Relaxed structures from a DFT study of the reaction C2H5* → H* + C2H4(g) (β-hydride elimination; the group's β H atom goes to a surface Ga atom that is bonded to its site) at the two atoms of one dimer (As-C2H5 and bare As) on otherwise clean GaAs(001)-β2(2×4)

They can include metastable forms and reference structures, such as a clean host or a free molecule. Learned potentials proposed many of the starting structures, and made any amorphous part.

A slab (As56Ga44H25, net moment 1 μB), relaxed in r2SCAN+rVV10 with the first 56 atoms held:
125
Lattice="15.9741 0 0 0 15.9741 0 0 0 25" pbc="T T F"
H 0.833 0 6
H 3.16 0 6
H 7.154 0 6
H 8.82 0 6
H 11.147 0 6
H 15.141 0 6
H 3.16 3.994 6
H 4.827 3.994 6
H 7.154 3.994 6
H 11.147 3.994 6
H 12.814 3.994 6
H 15.141 3.994 6
H 0.833 7.987 6
H 3.16 7.987 6
H 7.154 7.987 6
H 8.82 7.987 6
H 11.147 7.987 6
H 15.141 7.987 6
H 3.16 11.981 6
H 4.827 11.981 6
H 7.154 11.981 6
H 11.147 11.981 6
H 12.814 11.981 6
H 15.141 11.981 6
As 1.997 0 6.994
As 5.99 0 6.994
As 9.984 0 6.994
As 13.977 0 6.994
As 1.997 3.994 6.994
As 5.99 3.994 6.994
As 9.984 3.994 6.994
As 13.977 3.994 6.994
As 1.997 7.987 6.994
As 5.99 7.987 6.994
As 9.984 7.987 6.994
As 13.977 7.987 6.994
As 1.997 11.981 6.994
As 5.99 11.981 6.994
As 9.984 11.981 6.994
As 13.977 11.981 6.994
Ga 1.997 1.997 8.406
Ga 5.99 1.997 8.406
Ga 9.984 1.997 8.406
Ga 13.977 1.997 8.406
Ga 1.997 5.99 8.406
Ga 5.99 5.99 8.406
Ga 9.984 5.99 8.406
Ga 13.977 5.99 8.406
Ga 1.997 9.984 8.406
Ga 5.99 9.984 8.406
Ga 9.984 9.984 8.406
Ga 13.977 9.984 8.406
Ga 1.997 13.977 8.406
Ga 5.99 13.977 8.406
Ga 9.984 13.977 8.406
Ga 13.977 13.977 8.406
As 4.012 2.005 9.806
As 11.973 1.967 9.758
As 0.047 2.077 9.758
As 8.004 2.09 9.81
As 8.002 5.906 9.804
As 4.013 5.978 9.809
As 4.015 10.001 9.808
As 8.006 10.046 9.815
As 11.972 9.956 9.756
As 0.047 10.066 9.757
As 8.004 13.896 9.808
As 4.014 13.971 9.809
As 12.048 5.991 9.911
As 15.955 5.952 9.896
As 15.956 13.941 9.896
As 12.048 13.982 9.901
Ga 8.058 0.007 11.069
Ga 4.067 7.988 11.149
Ga 8.088 7.962 11.094
Ga 4.075 0.002 11.16
Ga 12.331 0.077 11.227
Ga 15.781 0.107 11.161
Ga 12.302 8.073 11.242
Ga 15.768 8.093 11.154
Ga 12.162 3.879 11.294
Ga 15.9 3.92 11.347
Ga 4.089 3.988 11.282
Ga 12.209 11.883 11.261
Ga 15.914 11.912 11.346
Ga 4.098 11.988 11.289
Ga 8.055 11.972 11.345
Ga 8.075 4.01 11.363
As 10.15 0.002 12.417
As 1.937 8.005 12.44
As 10.147 7.954 12.441
As 1.948 0.016 12.452
As 6.088 0.003 12.464
As 6.086 8.006 12.455
As 14.075 0.734 12.816
As 14.026 3.271 12.814
As 2.079 3.985 12.757
As 6.057 3.975 12.829
As 10.075 4.006 12.774
As 14.071 8.725 12.813
As 14.034 11.262 12.81
As 2.086 11.986 12.76
As 6.062 11.991 12.842
As 10.094 11.987 12.767
Ga 2.682 1.852 13.825
Ga 9.499 1.863 13.797
Ga 2.63 6.14 13.789
Ga 2.665 9.846 13.81
Ga 9.515 9.842 13.788
Ga 2.672 14.135 13.805
Ga 9.47 14.128 13.798
Ga 5.948 6.163 14.046
Ga 6.083 1.788 14.113
Ga 10.145 6.127 14.095
Ga 6.046 9.797 14.1
Ga 6.078 14.188 14.105
H 11.399 6.147 15.006
As 8.043 6.819 15.21
As 4.135 1.252 15.616
As 8.046 1.259 15.599
As 4.081 6.732 15.592
As 4.11 9.241 15.606
As 8.028 9.251 15.572
As 4.126 14.718 15.602
As 8.033 14.724 15.606
